Relaxed crystal structures

Y2Sc4O9 (P63cm), relaxed in r2SCAN:
{"group": "P6_3cm", "cell": {"a": 6.09, "c": 12.046}, "sites": [["Sc", "2a", 0, 0, 0], ["Y", "4b", "1/3", "2/3", 0.035], ["Sc", "6c", 0.3294, 0, 0.2699], ["O", "2a", 0, 0, 0.2982], ["O", "4b", "1/3", "2/3", 0.2486], ["O", "6c", 0.2935, 0, 0.1003], ["O", "6c", 0.3473, 0, 0.4381]]}

LuY2Ga3O9 (P63cm), relaxed in r2SCAN:
{"group": "P6_3cm", "cell": {"a": 6.015, "c": 11.606}, "sites": [["Lu", "2a", 0, 0, 0], ["Y", "4b", "1/3", "2/3", 0.0411], ["Ga", "6c", 0.3322, 0, 0.2745], ["O", "2a", 0, 0, 0.2981], ["O", "4b", "1/3", "2/3", 0.2567], ["O", "6c", 0.3018, 0, 0.1123], ["O", "6c", 0.355, 0, 0.436]]}

Y2InGa3O9 (P63cm), relaxed in r2SCAN:
{"group": "P6_3cm", "cell": {"a": 5.984, "c": 11.627}, "sites": [["In", "2a", 0, 0, 0], ["Y", "4b", "1/3", "2/3", 0.0382], ["Ga", "6c", 0.3291, 0, 0.2721], ["O", "2a", 0, 0, 0.2943], ["O", "4b", "1/3", "2/3", 0.2543], ["O", "6c", 0.3003, 0, 0.1095], ["O", "6c", 0.3494, 0, 0.4335]]}
